Relaxed structures from a DFT study of N on O's site next to P on Si's site in SiO2 (P3221)

They can include metastable forms, forms that only their symmetry keeps from distorting, and reference structures, such as a clean host or a free molecule. Many lattices were held, and may come from another functional. Learned potentials proposed many of the starting structures, and made any amorphous part.

A supercell with the defect (1 N, 47 O, 1 P and 23 Si atoms, charge +1, net moment 1 μB), relaxed in r2SCAN:
72
Lattice="0 -8.5203 -5.416 0 8.5203 -5.416 9.8384 0 -5.416" pbc="T T T"
O 8.16 0.629 -13.846
O 6.284 -1.136 -13.291
O 8.736 3.121 -13.265
P 9.69 -4.228 -12.661
Si 7.238 0.003 -12.674
Si 9.684 4.265 -12.635
O 8.76 -3.179 -12.036
O 6.34 1.137 -11.971
O 8.751 5.417 -12
O 8.217 -0.657 -11.557
O 3.186 -0.634 -11.453
O 5.689 3.633 -11.459
Si 3.739 -2.018 -10.833
Si 8.7 -1.998 -10.838
Si 6.232 2.26 -10.817
Si 8.66 6.516 -10.823
O 7.685 -5.978 -10.222
O 5.199 -1.779 -10.197
O 2.807 2.446 -10.22
O 7.691 2.535 -10.164
O 7.669 -2.53 -9.733
O 0.293 1.847 -9.698
O 2.747 -2.532 -9.647
O 5.255 1.734 -9.641
O 7.688 5.993 -9.642
Si 8.661 -6.486 -9.039
Si 6.222 -2.265 -9.045
Si 1.309 -2.216 -9.023
Si 3.786 1.968 -9.018
Si 8.707 2.026 -9.034
Si 6.214 6.252 -9.029
O 0.74 -3.647 -8.358
O 5.722 -3.637 -8.367
O 3.227 0.593 -8.382
O 5.683 4.877 -8.377
O 8.215 0.696 -8.302
O 3.816 -5.392 -7.86
O 6.343 -1.113 -7.921
O 3.814 3.1 -7.868
O 8.772 3.235 -7.876
O 1.357 -1.159 -7.82
Si 4.77 -4.258 -7.216
Si 2.307 0.002 -7.193
Si 7.23 0.02 -7.202
Si 4.736 4.255 -7.223
O 1.356 -7.369 -6.616
O 3.82 -3.113 -6.591
O 1.356 1.144 -6.566
O 6.269 1.15 -6.573
O 3.784 5.391 -6.586
N 0.846 -4.753 -6.089
O 5.673 3.652 -6.051
O 3.235 -0.614 -6.029
O 8.139 -0.613 -6.026
O 0.788 3.662 -6.05
Si 1.348 -6.287 -5.426
Si 3.772 -2.005 -5.414
Si 1.33 2.282 -5.419
Si 6.209 2.274 -5.411
O 0.327 -1.81 -4.816
O 5.244 -1.771 -4.802
O 2.794 2.5 -4.787
O 0.283 6.751 -4.75
O 2.789 -2.516 -4.236
O 0.34 1.824 -4.212
O 5.249 1.768 -4.216
Si 1.322 -2.283 -3.619
Si 3.778 1.999 -3.602
O 0.775 -3.659 -2.983
O 3.255 0.613 -2.963
O 1.351 -1.14 -2.478
Si 2.301 -0.014 -1.823

A supercell with the defect (1 N, 47 O, 1 P and 23 Si atoms, charge +1, net moment 1 μB), relaxed in HSE06:
72
Lattice="0 -8.5203 -5.416 0 8.5203 -5.416 9.8384 0 -5.416" pbc="T T T"
O 8.166 0.639 -13.837
O 6.293 -1.126 -13.3
O 8.748 3.128 -13.275
P 9.692 -4.224 -12.663
Si 7.247 0.003 -12.674
Si 9.692 4.263 -12.634
O 8.763 -3.189 -12.025
O 6.351 1.127 -11.961
O 8.759 5.403 -11.988
O 8.222 -0.668 -11.567
O 3.188 -0.648 -11.464
O 5.694 3.62 -11.47
Si 3.734 -2.025 -10.833
Si 8.692 -2.003 -10.838
Si 6.23 2.255 -10.817
Si 8.656 6.509 -10.824
O 7.676 -5.979 -10.211
O 5.183 -1.778 -10.184
O 2.795 2.45 -10.208
O 7.678 2.536 -10.152
O 2.731 -2.533 -9.659
O 7.652 -2.527 -9.745
O 5.242 1.734 -9.654
O 0.281 1.841 -9.71
O 7.674 5.994 -9.654
Si 8.661 -6.483 -9.039
Si 6.216 -2.258 -9.045
Si 1.304 -2.209 -9.025
Si 3.784 1.975 -9.019
Si 8.704 2.03 -9.036
Si 6.21 6.259 -9.028
O 5.724 -3.623 -8.355
O 3.233 0.606 -8.374
O 5.687 4.891 -8.366
O 0.743 -3.631 -8.344
O 8.219 0.707 -8.294
O 3.824 -5.383 -7.869
O 6.349 -1.102 -7.932
O 3.825 3.109 -7.877
O 8.785 3.239 -7.884
O 1.367 -1.148 -7.832
Si 4.776 -4.259 -7.215
Si 2.316 0.002 -7.195
Si 7.237 0.019 -7.204
Si 4.745 4.255 -7.222
O 1.369 -7.373 -6.61
O 3.826 -3.126 -6.578
O 1.367 1.134 -6.556
O 6.281 1.14 -6.563
O 3.793 5.379 -6.574
N 0.847 -4.761 -6.091
O 0.794 3.648 -6.06
O 5.682 3.64 -6.063
O 3.243 -0.627 -6.043
O 8.146 -0.627 -6.041
Si 1.346 -6.296 -5.422
Si 3.768 -2.011 -5.413
Si 1.328 2.274 -5.419
Si 6.209 2.268 -5.411
O 0.31 -1.814 -4.805
O 5.229 -1.77 -4.789
O 2.781 2.498 -4.774
O 0.268 6.752 -4.739
O 2.773 -2.513 -4.247
O 0.326 1.822 -4.225
O 5.238 1.769 -4.228
Si 1.316 -2.276 -3.619
Si 3.776 2.004 -3.602
O 0.78 -3.644 -2.97
O 3.265 0.623 -2.953
O 1.358 -1.125 -2.491
Si 2.309 -0.012 -1.825

A supercell with the defect (1 N, 47 O, 1 P and 23 Si atoms, charge +1, net moment 1 μB), relaxed in PBEsol:
72
Lattice="0 -8.5203 -5.416 0 8.5203 -5.416 9.8384 0 -5.416" pbc="T T T"
O 8.159 0.608 -13.866
O 6.267 -1.15 -13.275
O 8.716 3.109 -13.248
Si 7.23 0.004 -12.677
P 9.692 -4.235 -12.649
Si 9.674 4.266 -12.636
O 8.749 -3.166 -12.046
O 6.323 1.153 -11.992
O 8.733 5.434 -12.022
O 8.214 -0.635 -11.542
O 3.186 -0.611 -11.431
O 5.683 3.656 -11.437
Si 3.744 -2.012 -10.832
Si 8.707 -1.989 -10.835
Si 6.236 2.268 -10.816
Si 8.661 6.523 -10.824
O 7.7 -5.967 -10.238
O 5.22 -1.773 -10.214
O 2.83 2.453 -10.237
O 7.711 2.546 -10.182
O 7.691 -2.538 -9.712
O 0.311 1.847 -9.684
O 2.766 -2.542 -9.631
O 5.277 1.722 -9.623
O 7.705 5.982 -9.628
Si 8.662 -6.49 -9.041
Si 6.227 -2.274 -9.043
Si 1.315 -2.222 -9.021
Si 3.792 1.959 -9.018
Si 8.712 2.02 -9.034
Si 6.216 6.244 -9.031
O 0.737 -3.666 -8.375
O 5.722 -3.663 -8.384
O 3.227 0.569 -8.4
O 5.678 4.855 -8.397
O 8.21 0.673 -8.32
O 6.323 -1.129 -7.899
O 8.758 3.222 -7.859
O 3.799 -5.406 -7.841
O 1.341 -1.17 -7.802
O 3.796 3.084 -7.85
Si 4.761 -4.259 -7.215
Si 2.3 0.003 -7.193
Si 7.219 0.021 -7.201
Si 4.726 4.256 -7.224
O 1.338 -7.358 -6.63
O 3.803 -3.096 -6.612
O 1.34 1.161 -6.588
O 6.25 1.166 -6.592
O 3.765 5.406 -6.605
N 0.852 -4.734 -6.074
O 3.231 -0.59 -6.009
O 8.135 -0.589 -6.006
O 0.782 3.685 -6.032
O 5.667 3.677 -6.032
Si 1.354 -6.268 -5.433
Si 3.775 -1.997 -5.415
Si 1.333 2.29 -5.421
Si 6.209 2.283 -5.411
O 0.349 -1.79 -4.828
O 5.262 -1.76 -4.82
O 2.811 2.511 -4.803
O 0.3 6.758 -4.765
O 2.809 -2.527 -4.219
O 0.359 1.812 -4.198
O 5.266 1.757 -4.2
Si 1.327 -2.291 -3.618
Si 3.779 1.993 -3.602
O 0.77 -3.682 -3.005
O 3.25 0.591 -2.98
O 1.337 -1.159 -2.453
Si 2.295 -0.015 -1.82

A supercell with the defect (1 N, 47 O, 1 P and 23 Si atoms, charge +1, net moment 1 μB), relaxed in RPBE:
72
Lattice="0 -8.5203 -5.416 0 8.5203 -5.416 9.8384 0 -5.416" pbc="T T T"
O 8.155 0.589 -13.872
O 6.254 -1.166 -13.257
O 8.705 3.097 -13.234
P 9.677 -4.236 -12.651
Si 7.217 0.003 -12.672
Si 9.668 4.266 -12.636
O 8.731 -3.153 -12.056
O 6.295 1.161 -12.008
O 8.719 5.442 -12.035
O 8.205 -0.611 -11.516
O 3.191 -0.592 -11.421
O 5.682 3.675 -11.427
Si 3.752 -2.003 -10.833
Si 8.708 -1.977 -10.828
Si 6.234 2.274 -10.82
Si 8.667 6.531 -10.826
O 7.721 -5.962 -10.248
O 5.238 -1.76 -10.225
O 2.84 2.469 -10.246
O 7.724 2.549 -10.2
O 7.708 -2.543 -9.692
O 0.328 1.824 -9.663
O 2.783 -2.549 -9.621
O 5.288 1.718 -9.613
O 7.721 5.978 -9.619
Si 8.668 -6.502 -9.036
Si 6.229 -2.28 -9.04
Si 1.32 -2.228 -9.023
Si 3.794 1.958 -9.017
Si 8.713 2.007 -9.041
Si 6.221 6.238 -9.031
O 0.735 -3.686 -8.387
O 5.717 -3.682 -8.4
O 3.225 0.556 -8.414
O 5.68 4.835 -8.413
O 8.206 0.646 -8.345
O 6.302 -1.142 -7.877
O 3.784 -5.416 -7.83
O 1.328 -1.179 -7.793
O 3.784 3.077 -7.834
O 8.737 3.206 -7.846
Si 4.752 -4.258 -7.216
Si 2.293 0.005 -7.195
Si 7.213 0.019 -7.203
Si 4.725 4.257 -7.224
O 1.327 -7.348 -6.641
O 3.791 -3.084 -6.624
O 1.324 1.17 -6.602
O 6.243 1.178 -6.606
O 3.758 5.418 -6.618
N 0.846 -4.719 -6.059
O 3.232 -0.57 -6
O 8.14 -0.57 -5.998
O 0.783 3.703 -6.02
O 5.675 3.696 -6.022
Si 1.355 -6.269 -5.427
Si 3.779 -1.987 -5.415
Si 1.336 2.296 -5.422
Si 6.218 2.291 -5.412
O 0.361 -1.775 -4.834
O 5.276 -1.748 -4.829
O 2.825 2.518 -4.815
O 0.319 6.767 -4.781
O 2.821 -2.53 -4.21
O 0.372 1.802 -4.19
O 5.281 1.752 -4.192
Si 1.33 -2.294 -3.616
Si 3.784 1.987 -3.604
O 0.769 -3.697 -3.017
O 3.252 0.574 -2.993
O 1.325 -1.167 -2.437
Si 2.291 -0.014 -1.82
